Relaxed structures: P4/mmm CoPt(101) on C2/m Ta2Te3(20-1)

6 cells of CoPt(101) on 2 of Ta2Te3(20-1), with [12-1] along [010]; the film is strained by +0.3% and −1.7% in the plane and +0.8% along its normal. The learned potential PET-MAD placed the film on the substrate, for up to three pairs of terminations. DFT then relaxed up to 6 Å on each side of the interface, with the rest of the substrate held and the rest of the film rigid, and the same atoms of each slab alone.

The interface (36 Co, 36 Pt, 16 Ta and 24 Te atoms), relaxed in r2SCAN+rVV10:
112
Lattice="-7.0381 0 0 -1.7595 -10.2702 0 0 0 38.4" pbc="T T F"
Te -5.278 -3.469 6.686
Te -1.759 -3.469 6.686
Te -7.042 -0.183 7.444
Te -3.523 -0.183 7.444
Te -7.038 -7.047 7.524
Te -3.519 -7.047 7.524
Ta -7.04 -4.421 8.632
Ta -3.521 -4.421 8.632
Ta -5.28 -1.868 8.982
Ta -1.762 -1.868 8.982
Ta -7.046 -9.2 9.352
Ta -3.527 -9.2 9.352
Ta -5.28 -6.638 9.666
Ta -1.762 -6.638 9.666
Te -5.277 -4.027 10.77
Te -1.758 -4.027 10.77
Te -7.043 -0.615 10.887
Te -3.524 -0.615 10.887
Te -7.038 -7.568 11.611
Te -3.519 -7.568 11.611
Te -7.038 -3.085 14.032
Te -3.519 -3.085 14.032
Te -7.03 -10.112 14.681
Te -3.511 -10.089 14.663
Te -5.272 -6.619 14.669
Te -1.768 -6.633 14.674
Ta -5.274 -3.99 15.983
Ta -1.775 -3.999 15.97
Ta -7.061 -1.471 16.285
Ta -3.477 -1.483 16.276
Ta -1.757 -8.757 16.499
Ta -5.259 -8.75 16.493
Ta -7.036 -6.167 16.746
Ta -3.525 -6.186 16.784
Te -7.077 -3.592 18.101
Te -3.514 -3.59 18.134
Te -5.235 -0.152 18.083
Te -1.758 -0.093 18.126
Te -5.315 -7.093 18.7
Te -1.729 -7.1 18.686
Pt -7.642 -3.569 20.746
Pt -4.794 -0.21 20.729
Co -4 -9.635 20.829
Pt -2.719 -1.915 20.794
Pt -1.53 -8.744 20.865
Pt -3.613 -7.044 20.884
Pt -5.656 -5.338 20.882
Co -3.131 -4.425 20.887
Co -5.159 -2.748 20.919
Co -6.054 -7.91 21.003
Co -1.091 -6.084 21.016
Co -0.209 -0.993 20.973
Co -2.11 -3.322 22.945
Co -7.999 -10.155 22.99
Pt -5.527 -9.337 23.01
Co -3.009 -8.457 23.024
Co -5.059 -6.733 23.031
Co -7.133 -4.998 22.999
Pt -4.633 -4.17 23.04
Pt -6.68 -2.464 23.04
Co -4.186 -1.587 22.978
Pt -1.714 -0.758 23.024
Pt -7.562 -7.591 23.081
Pt -2.589 -5.884 23.076
Pt -2.44 -9.854 25.193
Co -6.969 -9.008 25.209
Pt -4.497 -8.145 25.186
Co -2.018 -7.269 25.221
Pt -6.552 -6.425 25.212
Co -4.056 -5.561 25.229
Pt -1.552 -4.697 25.2
Co -6.081 -3.862 25.213
Pt -3.604 -2.989 25.184
Co -1.123 -2.142 25.203
Pt -5.665 -1.288 25.189
Co -3.177 -0.435 25.194
Co -3.921 -9.546 27.376
Pt -8.466 -8.691 27.376
Co -5.973 -7.835 27.376
Pt -3.481 -6.979 27.376
Co -8.026 -6.123 27.376
Pt -5.534 -5.267 27.376
Co -3.041 -4.411 27.376
Pt -7.586 -3.555 27.376
Co -5.094 -2.7 27.376
Pt -2.601 -1.844 27.376
Co -7.146 -0.988 27.376
Pt -4.654 -0.132 27.376
Co -7.905 -10.089 29.561
Pt -5.412 -9.234 29.561
Co -2.92 -8.378 29.561
Pt -7.465 -7.522 29.561
Co -4.972 -6.666 29.561
Pt -2.48 -5.81 29.561
Co -7.025 -4.954 29.561
Pt -4.533 -4.098 29.561
Co -2.04 -3.243 29.561
Pt -6.585 -2.387 29.561
Co -4.093 -1.531 29.561
Pt -1.6 -0.675 29.561
Pt -2.358 -9.777 31.746
Co -6.904 -8.921 31.746
Pt -4.411 -8.065 31.746
Co -1.919 -7.209 31.746
Pt -6.464 -6.353 31.746
Co -3.971 -5.497 31.746
Pt -1.479 -4.641 31.746
Co -6.024 -3.786 31.746
Pt -3.531 -2.93 31.746
Co -1.039 -2.074 31.746
Pt -5.584 -1.218 31.746
Co -3.092 -0.362 31.746

The strained slab of P4/mmm CoPt(101) alone (36 Co and 36 Pt atoms), relaxed in r2SCAN+rVV10:
72
Lattice="-7.0381 0 0 -1.7595 -10.2702 0 0 0 24" pbc="T T F"
Pt -1.569 -8.753 6.549
Pt -3.622 -7.042 6.549
Pt -5.675 -5.33 6.549
Pt -0.689 -3.618 6.549
Pt -2.742 -1.907 6.549
Pt -4.795 -0.195 6.549
Co -4.03 -9.57 6.629
Co -6.082 -7.859 6.629
Co -1.097 -6.147 6.629
Co -3.15 -4.435 6.629
Co -5.203 -2.724 6.629
Co -0.217 -1.012 6.629
Co -7.983 -10.121 8.713
Pt -5.499 -9.275 8.75
Co -2.997 -8.409 8.713
Pt -7.552 -7.564 8.75
Co -5.05 -6.697 8.713
Pt -2.567 -5.852 8.75
Co -7.103 -4.986 8.713
Pt -4.619 -4.14 8.75
Co -2.118 -3.274 8.713
Pt -6.672 -2.429 8.75
Co -4.17 -1.562 8.713
Pt -1.687 -0.717 8.75
Pt -2.456 -9.826 10.915
Co -6.997 -8.972 10.914
Pt -4.509 -8.114 10.915
Co -2.011 -7.261 10.914
Pt -6.562 -6.403 10.915
Co -4.064 -5.549 10.914
Pt -1.576 -4.691 10.915
Co -6.117 -3.837 10.914
Pt -3.629 -2.979 10.915
Co -1.132 -2.125 10.914
Pt -5.682 -1.268 10.915
Co -3.184 -0.414 10.914
Co -3.945 -9.518 13.092
Pt -8.491 -8.662 13.092
Co -5.998 -7.806 13.092
Pt -3.505 -6.95 13.092
Co -8.051 -6.094 13.092
Pt -5.558 -5.238 13.092
Co -3.065 -4.383 13.092
Pt -7.611 -3.527 13.092
Co -5.118 -2.671 13.092
Pt -2.625 -1.815 13.092
Co -7.171 -0.959 13.092
Pt -4.678 -0.103 13.092
Co -7.929 -10.061 15.278
Pt -5.437 -9.205 15.278
Co -2.944 -8.349 15.278
Pt -7.489 -7.493 15.278
Co -4.997 -6.637 15.278
Pt -2.504 -5.781 15.278
Co -7.05 -4.926 15.278
Pt -4.557 -4.07 15.278
Co -2.064 -3.214 15.278
Pt -6.61 -2.358 15.278
Co -4.117 -1.502 15.278
Pt -1.624 -0.646 15.278
Pt -2.383 -9.748 17.463
Co -6.928 -8.892 17.463
Pt -4.436 -8.036 17.463
Co -1.943 -7.18 17.463
Pt -6.488 -6.324 17.463
Co -3.996 -5.469 17.463
Pt -1.503 -4.613 17.463
Co -6.048 -3.757 17.463
Pt -3.556 -2.901 17.463
Co -1.063 -2.045 17.463
Pt -5.609 -1.189 17.463
Co -3.116 -0.334 17.463
